Relaxed structures from a DFT study of these cases:
- the reaction ZnCl2(PEt3)* + PEt3(g) → ZnCl2(PEt3)2* at a top Zn atom (originally bonded to 3 O) on bare wurtzite ZnO(10-10)
- the reaction ZnCl2(PEt3)2* + 2 H* (on O) → Zn vacancy holding 2 H + ZnCl2(PEt3)2(g) at a top Zn atom (originally bonded to 3 O) on bare wurtzite ZnO(10-10)
- the reaction Zn* + 2 HCl(g) + 2 PEt3(g) → Zn vacancy holding 2 H + ZnCl2(PEt3)2(g) at a top Zn atom (originally bonded to 3 O) on bare wurtzite ZnO(10-10)
- the etch reaction ZnO(s) + 2 HCl(g) + 2 PEt3(g) → ZnCl2(PEt3)2(g) + H2O(g) of bulk ZnO (P63mc)
- a top Zn atom (originally bonded to 3 O) carrying 2 Cl and 1 PEt3 (the surface has 2 H on its O atoms) on bare wurtzite ZnO(10-10)
- a top Zn atom (originally bonded to 3 O) carrying 2 Cl and 2 PEt3 (the surface has 2 H on its O atoms) on bare wurtzite ZnO(10-10)

They can include metastable forms and reference structures, such as a clean host or a free molecule. Learned potentials proposed many of the starting structures, and made any amorphous part.

A slab (C12Cl2H32O64P2Zn64), relaxed in r2SCAN+rVV10 with the first 64 atoms held:
176
Lattice="12.232 0 0 -5.4269 10.9622 0 0 0 30" pbc="T T F"
O 2.527 0.332 6
O 8.643 0.332 6
O 4.228 3.072 6
O 10.344 3.072 6
O -0.187 5.813 6
O 5.929 5.813 6
O 1.514 8.554 6
O 7.63 8.554 6
Zn 0.992 1.289 6.344
Zn 7.108 1.289 6.344
Zn 2.693 4.03 6.344
Zn 8.809 4.03 6.344
Zn -1.722 6.77 6.344
Zn 4.394 6.77 6.344
Zn -0.02 9.511 6.344
Zn 6.096 9.511 6.344
Zn 3.892 1.382 6.815
Zn 10.008 1.382 6.815
Zn -0.522 4.123 6.815
Zn 5.593 4.123 6.815
Zn 1.179 6.863 6.815
Zn 7.295 6.863 6.815
Zn -3.236 9.604 6.815
Zn 2.88 9.604 6.815
O 5.562 0.35 6.964
O 11.678 0.35 6.964
O 1.147 3.091 6.964
O 7.263 3.091 6.964
O 2.848 5.832 6.964
O 8.964 5.832 6.964
O -1.566 8.572 6.964
O 4.55 8.572 6.964
O 3.349 1.715 8.765
O 9.465 1.715 8.765
O -1.066 4.455 8.765
O 5.05 4.455 8.765
O 0.635 7.196 8.765
O 6.751 7.196 8.765
O -3.779 9.936 8.765
O 2.336 9.936 8.765
Zn 6.102 0.01 8.878
Zn 12.218 0.01 8.878
Zn 1.687 2.75 8.878
Zn 7.803 2.75 8.878
Zn 3.389 5.491 8.878
Zn 9.505 5.491 8.878
Zn -1.026 8.231 8.878
Zn 5.09 8.231 8.878
Zn 3.021 0.02 9.675
Zn 9.136 0.02 9.675
Zn 4.722 2.76 9.675
Zn 10.838 2.76 9.675
Zn 0.307 5.501 9.675
Zn 6.423 5.501 9.675
Zn 2.008 8.242 9.675
Zn 8.124 8.242 9.675
O 0.285 1.722 9.758
O 6.401 1.722 9.758
O 1.986 4.463 9.758
O 8.102 4.463 9.758
O -2.428 7.203 9.758
O 3.688 7.203 9.758
O -0.727 9.944 9.758
O 5.389 9.944 9.758
O 10.301 3.094 11.544
O -0.205 5.82 11.547
O 1.458 8.589 11.525
O 7.572 8.578 11.535
O 2.49 0.321 11.57
O 8.589 0.34 11.564
Zn 6.913 1.401 11.647
O 4.22 3.103 11.58
Zn 2.529 4.119 11.634
Zn 8.627 4.134 11.637
O 5.915 5.844 11.569
Zn -1.863 6.873 11.621
Zn 4.239 6.875 11.625
Zn -0.224 9.624 11.645
Zn 5.905 9.621 11.649
Zn 0.815 1.359 11.65
Zn 9.999 1.381 12.414
Zn -0.497 4.102 12.413
Zn 1.216 6.865 12.4
Zn 7.332 6.871 12.421
Zn 3.86 1.389 12.455
O 7.241 3.107 12.548
Zn 5.588 4.168 12.511
O 2.878 5.821 12.547
Zn -3.291 9.571 12.522
Zn 2.827 9.59 12.461
O 11.654 0.345 12.586
O 5.535 0.359 12.558
O 1.162 3.067 12.552
O 8.985 5.843 12.55
O -1.593 8.556 12.555
O 4.516 8.566 12.57
O 0.674 7.259 14.217
O 9.444 1.749 14.324
O -1.081 4.373 14.286
O 6.772 7.272 14.316
O 3.32 1.774 14.375
O 5.037 4.557 14.424
Zn 9.468 5.408 14.419
Zn -0.994 8.317 14.437
O -3.822 9.812 14.374
O 2.296 9.92 14.358
Zn 6.056 0.029 14.506
Zn 1.64 2.826 14.519
Zn 7.779 2.804 14.484
Zn 3.283 5.508 14.478
Zn 5.02 8.273 14.472
Zn 6.825 10.885 14.542
H 7.423 7.916 14.66
Zn -1.183 2.588 14.926
Zn 4.901 2.7 14.933
Zn -2.382 10.886 14.917
Zn 3.833 10.914 14.887
Zn 0.252 5.57 15.035
O 6.429 1.726 15.314
O 8.091 4.493 15.298
O 1.843 4.568 15.333
Zn 6.513 5.504 15.335
Zn 1.97 8.23 15.269
O 5.339 9.938 15.349
O -0.793 9.99 15.294
O 0.347 1.657 15.365
O -1.75 6.775 15.437
O 3.671 7.214 15.413
H -2.118 7.02 16.292
H 3.503 3.515 16.67
H 2.927 10.336 16.865
H 10.222 1.069 17.302
Cl 6.212 6.372 17.428
Zn 3.843 7.077 17.352
Cl 1.169 8.062 17.388
H 6.373 9.486 17.411
H 8.601 1.75 17.538
H 0.806 2.988 17.536
H 5.367 2.108 17.648
H 0.83 5.477 17.685
C 3.672 3.445 17.751
H 5.832 3.802 17.766
C 9.318 1.017 17.916
C 3.263 10.591 17.875
H 2.982 2.672 18.1
C 5.107 3.064 18.109
P 3.059 5.058 18.396
C 6.036 9.705 18.426
C 0.627 3.486 18.492
C 1.226 4.889 18.513
P 4.278 9.167 18.478
H 2.337 10.564 18.454
H 6.059 10.792 18.531
H -0.457 3.56 18.622
H 9.593 1.31 18.933
H 5.23 2.955 19.188
H 1.009 2.848 19.291
H -4.253 9.317 19.259
H 0.94 5.435 19.419
H 6.865 7.975 19.472
C 6.94 9.063 19.476
C 3.64 5.072 20.14
H 4.733 5.088 20.089
H 2.125 7.89 20.146
C 3.907 9.133 20.281
H 1.775 9.592 20.312
H 6.714 9.423 20.481
H 3.396 2.958 20.614
H 3.34 6.037 20.556
C 2.459 8.807 20.632
H 4.578 8.384 20.71
H 4.202 10.098 20.709
C 3.14 3.936 21.025
H 2.056 3.975 21.141
H 2.349 8.689 21.712
H 3.581 4.004 22.022

A slab (C12Cl2H32O64P2Zn64), relaxed in r2SCAN+rVV10 with the first 64 atoms held:
176
Lattice="12.232 0 0 -5.4269 10.9622 0 0 0 30" pbc="T T F"
O 2.527 0.332 6
O 8.643 0.332 6
O 4.228 3.072 6
O 10.344 3.072 6
O -0.187 5.813 6
O 5.929 5.813 6
O 1.514 8.554 6
O 7.63 8.554 6
Zn 0.992 1.289 6.344
Zn 7.108 1.289 6.344
Zn 2.693 4.03 6.344
Zn 8.809 4.03 6.344
Zn -1.722 6.77 6.344
Zn 4.394 6.77 6.344
Zn -0.02 9.511 6.344
Zn 6.096 9.511 6.344
Zn 3.892 1.382 6.815
Zn 10.008 1.382 6.815
Zn -0.522 4.123 6.815
Zn 5.593 4.123 6.815
Zn 1.179 6.863 6.815
Zn 7.295 6.863 6.815
Zn -3.236 9.604 6.815
Zn 2.88 9.604 6.815
O 5.562 0.35 6.964
O 11.678 0.35 6.964
O 1.147 3.091 6.964
O 7.263 3.091 6.964
O 2.848 5.832 6.964
O 8.964 5.832 6.964
O -1.566 8.572 6.964
O 4.55 8.572 6.964
O 3.349 1.715 8.765
O 9.465 1.715 8.765
O -1.066 4.455 8.765
O 5.05 4.455 8.765
O 0.635 7.196 8.765
O 6.751 7.196 8.765
O -3.779 9.936 8.765
O 2.336 9.936 8.765
Zn 6.102 0.01 8.878
Zn 12.218 0.01 8.878
Zn 1.687 2.75 8.878
Zn 7.803 2.75 8.878
Zn 3.389 5.491 8.878
Zn 9.505 5.491 8.878
Zn -1.026 8.231 8.878
Zn 5.09 8.231 8.878
Zn 3.021 0.02 9.675
Zn 9.136 0.02 9.675
Zn 4.722 2.76 9.675
Zn 10.838 2.76 9.675
Zn 0.307 5.501 9.675
Zn 6.423 5.501 9.675
Zn 2.008 8.242 9.675
Zn 8.124 8.242 9.675
O 0.285 1.722 9.758
O 6.401 1.722 9.758
O 1.986 4.463 9.758
O 8.102 4.463 9.758
O -2.428 7.203 9.758
O 3.688 7.203 9.758
O -0.727 9.944 9.758
O 5.389 9.944 9.758
O 5.907 5.834 11.544
O 1.467 8.589 11.543
O 7.598 8.554 11.547
O 2.497 0.322 11.564
O 8.6 0.346 11.558
Zn 0.828 1.36 11.648
Zn 6.918 1.374 11.63
O 4.19 3.087 11.566
O 10.31 3.082 11.563
Zn 2.515 4.13 11.641
Zn 8.634 4.125 11.61
O -0.204 5.841 11.573
Zn -1.888 6.893 11.621
Zn 4.246 6.879 11.632
Zn -0.21 9.64 11.646
Zn 5.94 9.604 11.641
Zn 10.025 1.349 12.415
Zn -0.517 4.12 12.413
Zn 5.583 4.152 12.448
Zn 2.878 9.578 12.444
Zn 3.87 1.373 12.459
O 7.253 3.095 12.53
O 2.843 5.845 12.546
O 8.96 5.819 12.504
Zn 1.186 6.908 12.464
Zn 7.276 6.888 12.531
Zn -3.28 9.565 12.535
O 11.676 0.335 12.581
O 5.554 0.364 12.583
O 1.137 3.079 12.568
O -1.559 8.564 12.552
O 4.552 8.567 12.567
O 9.464 1.723 14.337
O 5.056 4.428 14.345
O 2.325 9.931 14.312
O 3.366 1.708 14.389
Zn 7.754 2.657 14.371
O -1.11 4.486 14.351
Zn 3.399 5.489 14.43
Zn -2.742 5.599 14.354
O 6.751 7.099 14.355
O 0.644 7.233 14.377
O -3.762 9.912 14.368
Zn 6.099 0.016 14.534
Zn 1.694 2.717 14.503
Zn 5.211 8.23 14.462
Zn -1.034 8.297 14.473
Zn 6.842 10.884 14.538
Zn -1.195 2.644 14.896
Zn 0.486 5.405 14.87
Zn 3.855 10.864 14.932
Zn 4.902 2.647 15.001
Zn -2.272 10.827 14.976
H -3.282 7.79 15.131
O 8.154 4.421 15.263
O 2.017 4.456 15.287
Zn 6.395 5.515 15.271
O -2.481 7.252 15.273
Zn 2.056 8.257 15.273
O 0.306 1.688 15.351
O 6.458 1.716 15.373
O 3.728 7.185 15.356
O -0.689 9.943 15.362
O 5.375 9.925 15.361
H 8.289 4.305 16.212
H 7.099 7.955 16.579
H 0.738 6.197 17.043
H 7.252 9.626 17
H 3.434 3.617 17.051
H 0.239 3.698 17.158
Zn 3.929 7.121 17.29
C 7.171 8.63 17.435
Cl 6.082 5.31 17.498
Cl 1.935 8.766 17.51
H 11.858 0.594 17.553
H -2.97 8.196 17.582
H -1.117 4.688 17.731
H 4.225 10.48 17.675
C -0.083 4.393 17.937
H 2.101 3.064 18.023
C 0.797 5.637 17.982
C 3.028 3.641 18.065
P 2.6 5.415 18.344
C -3.822 8.29 18.258
P 5.525 8.57 18.266
C 11.412 0.431 18.537
C 4.925 10.295 18.49
H 4.284 2.023 18.716
H 0.438 6.349 18.73
H 10.948 1.373 18.842
H 8.303 7.338 18.782
H -0.077 3.85 18.884
H -3.588 9.066 18.988
C 4.005 3.021 19.06
H 4.922 3.602 19.14
H -0.02 0.211 19.246
H 4.32 10.278 19.402
H 6.29 7.015 19.914
C 5.763 7.969 19.992
H 3.569 2.918 20.054
C 2.657 5.639 20.169
H 2.527 6.713 20.336
H 4.753 7.726 20.337
H 3.678 5.397 20.478
H 7.459 9.126 20.731
H 1.681 3.783 20.776
H 0.619 5.188 20.774
C 1.635 4.853 20.985
C 6.431 8.897 21.003
H 5.89 9.839 21.098
H 6.445 8.427 21.989
H 1.811 4.991 22.053

A molecule (C12Cl2H30P2Zn), relaxed in r2SCAN+rVV10:
47
C12Cl2H30P2Zn
Zn -0.488 -0.87 -0.852
Cl 0.252 -2.977 -1.086
Cl -2.214 -0.078 -2.04
P -1.292 -0.983 1.351
C -2.842 -1.944 1.246
C -3.555 -2.221 2.564
C -0.214 -1.928 2.484
C 1.199 -1.357 2.549
C -1.72 0.551 2.259
C -2.822 1.345 1.56
H -3.482 -1.402 0.544
H -2.565 -2.872 0.736
H -3.827 -1.299 3.08
H -4.476 -2.779 2.385
H -2.939 -2.815 3.24
H -0.672 -1.966 3.477
H -0.187 -2.945 2.085
H 1.819 -1.939 3.232
H 1.205 -0.323 2.898
H 1.663 -1.391 1.562
H -2.002 0.299 3.286
H -0.802 1.143 2.32
H -3.779 0.824 1.617
H -2.947 2.322 2.028
H -2.601 1.491 0.501
P 1.31 0.454 -1.584
C 2.749 0.68 -0.469
C 3.874 1.568 -0.988
C 2.01 -0.305 -3.093
C 0.949 -0.608 -4.148
C 0.782 2.13 -2.077
C 0.289 2.944 -0.885
H 2.359 1.062 0.478
H 3.113 -0.33 -0.257
H 3.526 2.585 -1.179
H 4.682 1.628 -0.257
H 4.299 1.18 -1.914
H 2.792 0.346 -3.494
H 2.482 -1.234 -2.761
H 1.411 -1.084 -5.014
H 0.447 0.297 -4.492
H 0.188 -1.281 -3.754
H 1.594 2.638 -2.605
H -0.037 1.979 -2.784
H 1.084 3.129 -0.161
H -0.094 3.912 -1.211
H -0.524 2.421 -0.377

A molecule (C12Cl2H30P2Zn), relaxed in r2SCAN+rVV10:
47
C12Cl2H30P2Zn
Zn -0.461 -1.03 -0.304
Cl 0.916 -2.394 -1.429
Cl -2.404 -1.763 0.553
P 0.844 -0.474 1.581
C 2.606 -0.206 1.162
C 3.589 -0.188 2.327
C 0.36 0.961 2.615
C -0.981 0.746 3.318
C 0.808 -1.883 2.746
C 1.37 -3.172 2.154
H 2.854 -0.989 0.441
H 2.643 0.736 0.605
H 3.594 -1.14 2.859
H 4.602 -0.01 1.964
H 3.357 0.598 3.048
H 1.149 1.165 3.345
H 0.312 1.825 1.945
H -1.346 1.684 3.739
H -0.883 0.032 4.135
H -1.738 0.355 2.636
H 1.335 -1.595 3.662
H -0.246 -2.021 3.002
H 2.418 -3.067 1.869
H 1.3 -3.979 2.884
H 0.819 -3.466 1.261
P -1.33 0.518 -1.861
C -0.218 1.678 -2.751
C 1.201 1.14 -2.917
C -2.662 1.574 -1.185
C -2.234 2.38 0.034
C -2.215 -0.419 -3.162
C -1.309 -1.144 -4.152
H -0.672 1.914 -3.719
H -0.205 2.607 -2.176
H 1.218 0.19 -3.45
H 1.661 0.957 -1.944
H 1.822 1.854 -3.461
H -3.03 2.223 -1.987
H -3.47 0.887 -0.916
H -3.054 3.002 0.395
H -1.392 3.041 -0.186
H -1.94 1.711 0.844
H -2.881 0.282 -3.678
H -2.845 -1.131 -2.621
H -1.912 -1.734 -4.844
H -0.621 -1.815 -3.638
H -0.723 -0.44 -4.745
